Relaxed structures from a DFT study of Cl substituting for Si at the metastable form of the coincidence interface of tetragonal MoSi2(110) with O-terminated α-quartz SiO2(0001)

They can include metastable forms and reference structures, such as a clean host or a free molecule. Learned potentials proposed many of the starting structures, and made any amorphous part.

A periodic cell (ClMo47O84Si128), relaxed in r2SCAN with the first 48 atoms held:
260
Lattice="13.5521 0 0 6.7438 11.755 0 -0.3492 -0.0214 22.9423" pbc="T T T"
Si 16.511 5.204 0.283
Si 14.201 8.97 0.311
Si 11.928 5.315 0.405
Si 16.348 10.415 0.366
Si 7.39 2.471 0.475
Si 7.372 5.053 0.524
Si 7.349 10.39 0.49
Si 11.913 10.464 0.505
Si 9.685 6.475 0.552
Si 2.932 2.704 0.697
Mo 14.153 3.912 0.733
Mo 16.514 7.814 0.707
Mo 9.684 11.626 0.666
Mo 9.665 3.846 0.772
Si 14.214 6.468 0.814
Mo 7.365 7.794 0.77
Mo 11.899 7.837 0.845
Mo 18.674 11.575 0.752
Mo 14.141 11.664 0.805
Si 5.2 1.276 0.875
Si 9.543 1.252 0.949
Mo 5.162 3.832 0.851
Si 5.188 6.374 0.884
Si 9.77 9.127 0.893
Si 18.676 9.068 0.992
Si 13.552 1.611 1.136
Si 11.629 4.915 20.429
Si 16.412 6.561 20.674
Si 6.897 3.696 20.789
Si 12.889 10.057 20.752
Si 10.749 0.169 20.889
Si 2.037 1.526 20.91
O 11.441 3.391 20.943
Si 7.869 8.209 20.998
O 2.691 5.187 21.535
O 13.506 8.804 21.571
O 2.252 0.127 21.681
O 7.321 2.45 21.734
O 11.479 5.898 21.707
O 16.265 7.817 21.652
O 6.627 4.956 21.784
O 17.121 10.687 21.896
O 12.354 11.065 21.929
O 11.217 1.247 22.045
O 7.086 9.258 22.014
O 1.825 2.641 22.101
O 8.364 7.029 22.054
Si 11.406 2.902 22.54
Mo 1.792 1.881 2.912
Si 8.567 3.202 2.941
Si 10.798 4.501 2.887
Si 15.301 4.527 2.924
Si 15.345 7.145 2.949
Si 13.054 8.451 2.948
Si 8.542 11.032 2.918
Si 13.064 11.015 2.932
Si 17.539 11.03 2.926
Si 8.526 0.548 3.038
Si 4.024 0.56 2.964
Mo 6.284 1.887 3.04
Mo 10.825 1.871 3.016
Si 4.04 3.228 2.993
Si 13.04 3.304 2.957
Si 6.296 4.48 2.958
Mo 4.027 5.831 3.043
Mo 8.549 5.823 2.968
Mo 13.066 5.839 2.992
Si 6.303 7.112 3.009
Si 10.814 7.127 2.973
Si 8.506 8.408 2.966
Si 17.525 8.417 3.049
Mo 6.289 9.725 3.042
Mo 10.78 9.742 3.049
Mo 15.318 9.725 3.046
Si 13.062 0.467 3.099
Si 5.181 1.246 5.211
Si 0.656 1.26 5.24
Si 9.707 1.256 5.238
Si 2.883 2.549 5.213
Si 11.927 2.557 5.249
Mo 14.191 3.848 5.221
Mo 9.683 3.859 5.24
Si 2.889 5.169 5.249
Si 7.434 5.167 5.224
Si 11.929 5.168 5.241
Si 5.144 6.465 5.247
Si 9.653 6.452 5.216
Si 14.165 6.468 5.216
Si 9.669 9.077 5.226
Si 14.195 9.09 5.235
Mo 9.646 11.713 5.223
Si 7.428 2.553 5.252
Mo 5.159 3.856 5.251
Mo 7.411 7.76 5.264
Mo 11.925 7.769 5.252
Mo 16.438 7.78 5.289
Si 5.147 9.08 5.254
Si 7.396 10.364 5.27
Si 11.921 10.376 5.256
Si 16.424 10.379 5.257
Mo 14.176 11.689 5.269
Mo 18.685 11.696 5.269
Si 4.03 0.591 7.446
Mo 6.303 9.736 7.449
Si 8.542 11.051 7.425
Si 8.564 0.611 7.484
Si 13.029 0.614 7.529
Mo 1.76 1.911 7.482
Mo 6.299 1.9 7.493
Mo 10.791 1.918 7.492
Si 4.036 3.218 7.476
Si 8.568 3.214 7.536
Si 6.282 4.516 7.504
Si 15.316 4.506 7.542
Mo 4.018 5.814 7.485
Mo 8.545 5.803 7.523
Mo 13.053 5.804 7.512
Si 10.802 7.115 7.476
Si 15.307 7.134 7.48
Si 8.529 8.408 7.53
Si 13.077 8.441 7.529
Mo 10.781 9.725 7.49
Si 13.035 11.042 7.524
Si 13.05 3.211 7.551
Si 10.802 4.486 7.586
Si 6.269 7.148 7.577
Si 17.595 8.434 7.566
Mo 15.267 9.747 7.586
Si 17.589 11.025 7.58
Si 7.425 10.446 9.545
Mo 5.139 3.849 9.626
Mo 11.947 0.059 9.738
Si 5.104 1.275 9.66
Si 14.148 1.311 9.712
Si 2.922 2.475 9.669
Si 7.413 5.127 9.75
Si 9.665 6.467 9.722
Si 14.212 6.488 9.709
Mo 11.987 7.799 9.713
Mo 16.362 7.819 9.719
Mo 9.58 11.677 9.654
Mo 14.095 11.725 9.732
Si 9.746 1.291 9.75
Si 7.351 2.58 9.761
Mo 14.302 3.85 9.807
Mo 9.696 3.876 9.834
Si 12.045 5.069 9.822
Si 2.965 5.22 9.761
Si 5.075 6.483 9.778
Mo 7.442 7.734 9.8
Si 9.695 9.06 9.782
Si 11.835 10.408 9.753
Si 16.419 10.456 9.761
Mo 14.163 9.132 10.386
Mo 11.92 2.406 10.826
Cl 6.295 9.743 11.308
Si 6.685 0.577 11.945
Si 15.525 3.908 11.914
Si 16.63 8.749 11.91
Si 8.911 11.411 11.928
O 9.895 3.648 11.973
Si 7.551 6.664 11.981
Si 12.285 7.589 12.053
O 3.421 3.202 12.375
O 5.313 1.264 12.54
O 12.467 2.05 12.671
O 15.438 9.66 12.655
O 0.882 0.202 12.767
O 9.526 10.232 12.848
O 8.575 5.782 12.866
O 6.167 6.736 12.877
O 13.488 6.905 12.904
O 17.819 8.714 13.022
O 15.203 4.846 13.198
O 11.22 8.105 13.16
O 7.574 0.271 13.278
Si 9.31 4.366 13.283
Si 4.399 2.339 13.368
Si 13.326 1.053 13.611
Si 5.356 7.789 13.807
Si 10.319 9.258 13.845
Si 14.265 5.938 13.941
Si 15.097 10.727 13.868
O 5.453 3.298 14.127
O 8.146 3.507 14.084
O 3.389 1.53 14.348
O 10.515 4.747 14.311
O 12.297 0.08 14.421
O 6.483 8.74 14.475
O 16.447 11.216 14.578
O 14.264 1.843 14.686
O 9.192 8.48 14.686
O 11.34 10.203 14.663
O 13.148 5.168 14.798
O 15.289 6.854 14.797
O 14.045 9.991 14.843
O 4.463 6.982 14.874
Si 6.812 3.458 15.021
Si 2.164 1.778 15.404
Si 11.657 5.01 15.418
Si 17.773 11.651 15.414
Si 7.776 8.619 15.452
Si 12.633 10.133 15.636
Si 16.627 6.966 15.711
O 6.645 4.846 15.833
O 6.876 2.207 16.058
O 2.399 3.222 16.06
O 10.735 1.289 16.189
O 11.316 6.39 16.205
O 7.611 7.291 16.322
O 7.84 9.954 16.329
O 11.749 3.745 16.415
O 2.231 0.588 16.497
O 12.477 8.815 16.531
O 18.06 10.473 16.494
O 12.628 11.508 16.465
O 16.488 8.336 16.555
O 3.207 5.678 16.652
Si 7.184 5.879 16.952
Si 6.46 1.091 17.16
Si 11.177 2.465 17.213
Si 2.581 4.314 17.225
Si 11.88 7.494 17.245
Si 8.417 11.07 17.329
Si 17.276 9.425 17.462
O 8.518 5.231 17.588
O 14.68 4.665 17.834
O 7.812 0.668 17.955
O 9.877 2.972 18.041
O 6.006 6.198 18.014
O 13.137 6.872 18.035
O 5.28 1.645 18.124
O 12.34 1.892 18.191
O 10.639 7.979 18.173
O 9.614 10.447 18.229
O 7.161 11.522 18.225
O 3.621 3.738 18.298
O 16.166 10.258 18.312
O 4.822 8.63 18.361
Si 9.252 4.32 18.694
Si 14.066 5.805 18.81
Si 15.235 11.399 19.008
Si 13.139 0.824 19.108
Si 4.44 2.623 19.114
Si 5.453 7.299 19.075
Si 10.248 9.241 19.116
O 10.473 5.191 19.324
O 15.285 6.591 19.502
O 8.127 3.947 19.781
O 13.117 5.035 19.847
O 11.614 9.709 19.825
O 14.037 10.724 19.84
O 9.465 0.516 19.984
O 0.663 1.583 20.046
O 3.351 1.811 19.997
O 5.515 3.387 20.031
O 4.324 6.592 19.964
O 6.754 7.72 19.954
O 18.795 11.71 19.957
O 9.143 8.794 20.217

A periodic cell (ClMo47O84Si128), relaxed in r2SCAN with the first 48 atoms held:
260
Lattice="13.5521 0 0 6.7438 11.755 0 -0.3492 -0.0214 22.9423" pbc="T T T"
Si 16.511 5.204 0.283
Si 14.201 8.97 0.311
Si 11.928 5.315 0.405
Si 16.348 10.415 0.366
Si 7.39 2.471 0.475
Si 7.372 5.053 0.524
Si 7.349 10.39 0.49
Si 11.913 10.464 0.505
Si 9.685 6.475 0.552
Si 2.932 2.704 0.697
Mo 14.153 3.912 0.733
Mo 16.514 7.814 0.707
Mo 9.684 11.626 0.666
Mo 9.665 3.846 0.772
Si 14.214 6.468 0.814
Mo 7.365 7.794 0.77
Mo 11.899 7.837 0.845
Mo 18.674 11.575 0.752
Mo 14.141 11.664 0.805
Si 5.2 1.276 0.875
Si 9.543 1.252 0.949
Mo 5.162 3.832 0.851
Si 5.188 6.374 0.884
Si 9.77 9.127 0.893
Si 18.676 9.068 0.992
Si 13.552 1.611 1.136
Si 11.629 4.915 20.429
Si 16.412 6.561 20.674
Si 6.897 3.696 20.789
Si 12.889 10.057 20.752
Si 10.749 0.169 20.889
Si 2.037 1.526 20.91
O 11.441 3.391 20.943
Si 7.869 8.209 20.998
O 2.691 5.187 21.535
O 13.506 8.804 21.571
O 2.252 0.127 21.681
O 7.321 2.45 21.734
O 11.479 5.898 21.707
O 16.265 7.817 21.652
O 6.627 4.956 21.784
O 17.121 10.687 21.896
O 12.354 11.065 21.929
O 11.217 1.247 22.045
O 7.086 9.258 22.014
O 1.825 2.641 22.101
O 8.364 7.029 22.054
Si 11.406 2.902 22.54
Mo 1.793 1.877 2.913
Si 8.569 3.196 2.949
Si 10.796 4.493 2.895
Si 15.301 4.52 2.924
Si 15.344 7.14 2.945
Si 13.053 8.445 2.944
Si 8.544 11.03 2.919
Si 13.064 11.014 2.934
Si 17.54 11.028 2.924
Si 8.528 0.548 3.042
Si 4.023 0.556 2.973
Mo 6.285 1.881 3.045
Mo 10.826 1.866 3.021
Si 4.044 3.219 2.992
Si 13.036 3.298 2.956
Si 6.299 4.473 2.958
Mo 4.029 5.823 3.036
Mo 8.549 5.819 2.968
Mo 13.064 5.832 2.99
Si 6.305 7.108 3.001
Si 10.814 7.122 2.972
Si 8.508 8.403 2.961
Si 17.526 8.414 3.044
Mo 6.29 9.722 3.04
Mo 10.78 9.738 3.048
Mo 15.316 9.723 3.04
Si 13.063 0.467 3.097
Si 5.184 1.236 5.217
Si 0.659 1.253 5.243
Si 2.888 2.537 5.214
Mo 14.197 3.84 5.216
Mo 9.682 3.855 5.247
Si 2.895 5.159 5.238
Si 7.441 5.152 5.224
Si 11.932 5.155 5.246
Si 9.655 6.44 5.211
Si 5.144 6.452 5.225
Si 14.166 6.458 5.209
Mo 11.925 7.757 5.248
Si 5.153 9.076 5.248
Si 9.668 9.07 5.221
Si 14.188 9.082 5.22
Si 16.421 10.375 5.245
Mo 9.64 11.702 5.236
Si 9.708 1.251 5.252
Si 7.438 2.543 5.28
Si 11.924 2.547 5.278
Mo 5.163 3.847 5.252
Mo 7.41 7.759 5.257
Mo 16.438 7.765 5.269
Si 7.402 10.363 5.263
Si 11.919 10.367 5.252
Mo 14.18 11.686 5.28
Mo 18.694 11.678 5.265
Si 4.025 0.572 7.456
Si 13.041 0.593 7.523
Mo 1.77 1.901 7.488
Mo 6.294 1.89 7.511
Mo 10.835 1.907 7.461
Si 4.047 3.21 7.481
Si 6.298 4.488 7.496
Si 15.331 4.498 7.488
Mo 4.022 5.818 7.48
Mo 8.548 5.799 7.518
Mo 13.067 5.786 7.524
Si 6.282 7.109 7.504
Si 10.806 7.1 7.465
Si 15.306 7.128 7.477
Si 8.528 8.406 7.503
Si 13.073 8.426 7.53
Si 17.571 8.428 7.503
Mo 6.262 9.714 7.493
Mo 10.771 9.709 7.476
Mo 15.27 9.694 7.529
Si 8.514 11.021 7.504
Si 13.026 11.019 7.495
Si 17.563 11.077 7.537
Si 8.578 0.614 7.563
Si 8.61 3.174 7.643
Si 13.053 3.185 7.56
Si 10.795 4.454 7.601
Mo 5.15 3.855 9.626
Si 16.355 10.495 9.635
Si 0.624 1.188 9.697
Si 5.088 1.259 9.674
Si 2.943 2.461 9.67
Si 7.406 5.133 9.741
Si 5.127 6.457 9.737
Si 9.676 6.458 9.715
Si 14.226 6.498 9.703
Mo 7.423 7.737 9.719
Mo 11.98 7.764 9.719
Mo 16.424 7.845 9.71
Si 11.841 10.367 9.734
Mo 14.031 11.638 9.702
Mo 9.578 11.656 9.681
Mo 18.689 11.707 9.723
Si 7.335 2.551 9.822
Mo 14.333 3.835 9.796
Si 12.018 5.083 9.785
Si 3.004 5.258 9.782
Si 9.697 9.045 9.758
Si 5.161 9.104 9.771
Si 7.312 10.338 9.757
Mo 9.652 3.972 9.966
Mo 14.186 9.158 10.399
Mo 12.454 2.531 10.918
Cl 10.589 0.955 11.446
Si 6.71 0.645 11.903
Si 15.542 3.904 11.9
Si 16.633 8.702 11.93
Si 8.92 11.288 11.941
O 9.654 3.874 11.955
Si 7.455 6.851 11.963
Si 12.286 7.559 12.055
O 3.385 3.152 12.411
O 5.368 1.326 12.563
O 15.443 9.645 12.637
O 12.906 2.151 12.752
O 6.053 6.788 12.836
O 13.551 6.908 12.845
O 9.574 10.071 12.784
O 7.615 11.704 12.839
O 8.48 6.011 12.921
O 17.899 8.879 12.951
O 7.629 0.303 13.211
O 15.201 4.83 13.189
O 11.28 8.025 13.238
Si 9.177 4.58 13.318
Si 4.416 2.35 13.397
Si 13.456 0.951 13.688
Si 5.348 7.893 13.783
Si 15.097 10.746 13.829
Si 14.266 5.933 13.917
Si 10.354 9.191 13.869
O 8.08 3.657 14.116
O 5.408 3.37 14.158
O 10.459 4.864 14.278
O 12.259 0.116 14.401
O 3.483 1.491 14.409
O 6.541 8.766 14.443
O 16.431 11.212 14.581
O 13.108 5.177 14.731
O 11.335 10.205 14.654
O 0.831 1.619 14.83
O 15.263 6.844 14.809
O 4.41 7.138 14.848
O 9.236 8.453 14.756
O 14.026 10.019 14.791
Si 6.757 3.548 15.056
Si 11.627 5.048 15.381
Si 17.755 11.654 15.409
Si 2.291 1.731 15.496
Si 7.8 8.664 15.467
Si 12.635 10.166 15.617
Si 16.602 7.002 15.714
O 6.591 4.939 15.86
O 6.862 2.285 16.078
O 2.445 3.228 16.056
O 10.716 1.278 16.206
O 11.343 6.42 16.198
O 11.701 3.752 16.343
O 7.883 10.053 16.267
O 7.576 7.386 16.401
O 12.647 11.559 16.418
O 12.486 8.863 16.541
O 18.048 10.456 16.47
O 3.248 5.69 16.613
O 16.426 8.342 16.598
O 2.414 0.615 16.654
Si 7.169 5.943 16.983
Si 6.454 1.134 17.152
Si 11.163 2.485 17.192
Si 2.607 4.339 17.209
Si 11.906 7.523 17.238
Si 8.45 11.093 17.357
Si 17.25 9.44 17.465
O 8.507 5.272 17.59
O 14.696 4.696 17.794
O 7.795 0.707 17.965
O 9.868 3.003 18.019
O 5.987 6.219 18.045
O 13.168 6.902 18.019
O 5.261 1.662 18.112
O 12.337 1.936 18.176
O 10.659 7.968 18.177
O 7.155 11.562 18.191
O 3.623 3.772 18.311
O 16.158 10.303 18.303
O 9.582 10.401 18.275
O 4.794 8.651 18.371
Si 9.241 4.343 18.687
Si 14.072 5.815 18.792
Si 15.221 11.431 19.011
Si 13.132 0.854 19.09
Si 4.432 2.637 19.114
Si 5.438 7.33 19.089
Si 10.257 9.211 19.135
O 10.463 5.197 19.333
O 15.291 6.585 19.499
O 8.115 3.952 19.767
O 13.106 5.04 19.813
O 11.621 9.7 19.826
O 14.029 10.736 19.837
O 6.75 7.757 19.947
O 18.784 11.733 19.934
O 9.455 0.53 19.999
O 0.661 1.587 20.044
O 3.344 1.818 19.991
O 5.511 3.383 20.038
O 4.328 6.606 19.983
O 9.17 8.755 20.244

A periodic cell (ClMo47O84Si128), relaxed in r2SCAN with the first 48 atoms held:
260
Lattice="13.5521 0 0 6.7438 11.755 0 -0.3492 -0.0214 22.9423" pbc="T T T"
Si 16.511 5.204 0.283
Si 14.201 8.97 0.311
Si 11.928 5.315 0.405
Si 16.348 10.415 0.366
Si 7.39 2.471 0.475
Si 7.372 5.053 0.524
Si 7.349 10.39 0.49
Si 11.913 10.464 0.505
Si 9.685 6.475 0.552
Si 2.932 2.704 0.697
Mo 14.153 3.912 0.733
Mo 16.514 7.814 0.707
Mo 9.684 11.626 0.666
Mo 9.665 3.846 0.772
Si 14.214 6.468 0.814
Mo 7.365 7.794 0.77
Mo 11.899 7.837 0.845
Mo 18.674 11.575 0.752
Mo 14.141 11.664 0.805
Si 5.2 1.276 0.875
Si 9.543 1.252 0.949
Mo 5.162 3.832 0.851
Si 5.188 6.374 0.884
Si 9.77 9.127 0.893
Si 18.676 9.068 0.992
Si 13.552 1.611 1.136
Si 11.629 4.915 20.429
Si 16.412 6.561 20.674
Si 6.897 3.696 20.789
Si 12.889 10.057 20.752
Si 10.749 0.169 20.889
Si 2.037 1.526 20.91
O 11.441 3.391 20.943
Si 7.869 8.209 20.998
O 2.691 5.187 21.535
O 13.506 8.804 21.571
O 2.252 0.127 21.681
O 7.321 2.45 21.734
O 11.479 5.898 21.707
O 16.265 7.817 21.652
O 6.627 4.956 21.784
O 17.121 10.687 21.896
O 12.354 11.065 21.929
O 11.217 1.247 22.045
O 7.086 9.258 22.014
O 1.825 2.641 22.101
O 8.364 7.029 22.054
Si 11.406 2.902 22.54
Mo 1.791 1.881 2.926
Si 8.568 3.202 2.943
Si 10.798 4.497 2.89
Si 15.304 4.524 2.938
Si 15.347 7.143 2.949
Si 8.544 11.036 2.927
Si 13.062 11.017 2.938
Si 17.545 11.032 2.927
Si 8.527 0.549 3.043
Si 4.022 0.561 2.984
Mo 6.281 1.886 3.048
Mo 10.827 1.868 3.024
Si 4.042 3.226 3.004
Si 13.042 3.301 2.96
Si 6.293 4.477 2.971
Mo 4.031 5.828 3.046
Mo 8.548 5.823 2.976
Mo 13.065 5.837 2.991
Si 6.305 7.113 3.012
Si 10.813 7.128 2.975
Si 8.506 8.408 2.972
Si 13.053 8.452 2.95
Mo 6.29 9.727 3.049
Mo 15.319 9.726 3.045
Si 13.069 0.476 3.114
Si 17.528 8.416 3.054
Mo 10.779 9.743 3.055
Si 5.179 1.247 5.24
Si 9.713 1.257 5.243
Si 2.892 2.546 5.243
Mo 9.685 3.855 5.248
Mo 14.196 3.85 5.227
Si 7.434 5.164 5.238
Si 11.936 5.168 5.239
Si 5.143 6.454 5.25
Si 9.652 6.453 5.217
Si 14.171 6.469 5.211
Si 9.67 9.081 5.243
Si 14.196 9.093 5.237
Si 0.666 1.262 5.292
Si 7.426 2.552 5.263
Si 11.938 2.555 5.26
Mo 5.159 3.852 5.276
Si 2.896 5.162 5.271
Mo 7.41 7.766 5.277
Mo 11.925 7.774 5.252
Mo 16.441 7.771 5.281
Si 5.159 9.081 5.263
Si 7.406 10.367 5.281
Si 11.92 10.379 5.269
Si 16.425 10.377 5.254
Mo 9.648 11.702 5.254
Mo 14.176 11.695 5.275
Mo 18.694 11.69 5.284
Si 4.004 0.596 7.485
Si 8.569 0.616 7.493
Si 13.044 0.59 7.536
Mo 1.757 1.888 7.491
Mo 6.308 1.904 7.524
Mo 10.81 1.913 7.524
Si 6.276 4.503 7.534
Si 10.799 4.487 7.533
Si 15.32 4.473 7.532
Mo 4.024 5.811 7.518
Mo 8.547 5.808 7.529
Mo 13.057 5.815 7.486
Si 10.81 7.124 7.483
Si 15.309 7.125 7.496
Si 8.524 8.411 7.538
Si 13.085 8.442 7.528
Si 17.576 8.423 7.518
Mo 6.265 9.707 7.518
Mo 10.783 9.722 7.515
Si 8.521 11.039 7.544
Si 13.041 11.04 7.531
Si 4.029 3.204 7.592
Si 8.572 3.215 7.561
Si 13.059 3.2 7.628
Si 6.282 7.107 7.561
Mo 15.285 9.745 7.552
Si 17.574 11.051 7.555
Si 5.087 1.258 9.64
Si 0.621 1.313 9.691
Mo 5.147 3.841 9.739
Si 11.955 5.138 9.693
Si 9.682 6.467 9.742
Si 14.208 6.486 9.708
Mo 12.013 7.78 9.747
Mo 16.365 7.827 9.681
Mo 9.597 11.677 9.732
Mo 14.136 11.687 9.719
Mo 18.701 11.725 9.733
Si 9.767 1.277 9.765
Si 7.359 2.556 9.812
Mo 9.711 3.876 9.823
Mo 14.205 3.862 9.763
Si 7.445 5.136 9.774
Si 2.906 5.193 9.754
Si 5.044 6.44 9.842
Mo 7.426 7.73 9.78
Si 5.169 9.089 9.81
Si 9.697 9.063 9.793
Si 7.341 10.329 9.761
Si 11.873 10.389 9.778
Si 16.426 10.426 9.757
Si 2.953 2.548 10.381
Mo 14.256 9.147 10.47
Mo 11.963 2.565 10.774
Si 6.779 0.46 11.948
O 3.821 2.995 11.867
O 9.907 3.701 11.954
Si 7.487 6.79 12.046
Si 8.857 11.413 11.961
Cl 13.61 3.905 12.147
Si 12.015 7.826 12.132
Si 16.144 7.959 12.196
O 12.164 1.423 12.428
O 7.373 11.505 12.628
O 5.428 1.028 12.658
O 15.243 9.359 12.697
O 8.575 5.848 12.81
O 10.687 8.403 12.839
O 15.342 6.643 12.877
O 17.587 8.34 12.9
O 6.159 6.691 13.021
O 7.778 0.138 13.188
Si 4.513 2.284 13.181
O 9.759 10.836 13.164
Si 9.342 4.462 13.26
O 12.988 7.568 13.413
Si 13.178 0.737 13.472
Si 5.148 7.659 13.852
Si 10.118 9.46 13.907
Si 15.1 10.54 13.866
O 5.55 3.264 13.963
Si 14.165 6.616 14.031
O 8.222 3.601 14.131
O 3.334 1.743 14.158
O 10.61 4.892 14.2
O 14.219 1.638 14.369
O 8.771 8.774 14.434
O 19.023 11.637 14.516
O 13.288 5.354 14.615
O 6.101 8.749 14.593
O 16.454 10.961 14.632
O 4.253 6.854 14.922
O 13.962 9.992 14.861
Si 6.83 3.433 14.976
O 11.236 9.847 14.978
Si 2.068 1.673 15.192
Si 11.799 5.097 15.283
O 15.032 7.171 15.281
Si 7.5 8.638 15.415
Si 17.726 11.567 15.468
Si 12.628 10.051 15.768
O 6.569 4.746 15.889
Si 16.519 6.937 15.905
O 6.868 2.14 15.976
O 10.726 1.296 16.105
O 2.115 3.015 16.081
O 11.445 6.45 16.135
O 7.59 7.179 16.07
O 2.19 0.358 16.161
O 11.845 3.76 16.217
O 7.625 9.8 16.507
O 12.574 11.491 16.476
O 3.017 5.499 16.594
O 18.016 10.516 16.665
O 12.7 8.814 16.782
Si 7.126 5.882 16.896
O 16.671 8.203 16.876
Si 6.482 1.061 17.131
Si 11.201 2.526 17.073
Si 2.455 4.127 17.197
Si 8.368 11.028 17.244
Si 11.945 7.475 17.293
O 8.45 5.321 17.633
Si 17.331 9.441 17.66
O 7.854 0.627 17.898
O 9.894 3.092 17.868
O 5.947 6.341 17.911
O 14.632 4.499 17.953
O 12.316 1.969 18.129
O 13.091 6.722 18.12
O 10.649 7.98 18.146
O 7.209 11.689 18.14
O 5.361 1.617 18.161
O 3.612 3.589 18.174
O 9.588 10.438 18.158
O 16.155 10.22 18.459
O 4.923 8.782 18.601
Si 9.239 4.357 18.657
Si 14.076 5.707 18.875
Si 15.229 11.417 19.037
Si 13.129 0.91 19.06
Si 4.461 2.59 19.1
Si 5.464 7.33 19.109
Si 10.238 9.252 19.079
O 10.484 5.19 19.311
O 15.297 6.55 19.493
O 8.143 3.913 19.765
O 11.597 9.714 19.825
O 12.038 0.023 19.91
O 4.32 6.585 19.95
O 14.003 10.781 19.856
O 9.447 0.549 20.015
O 3.37 1.804 20.015
O 5.508 3.417 20.011
O 13.158 4.988 19.969
O 6.787 7.609 19.995
O 0.655 1.614 20.051
O 9.119 8.811 20.183
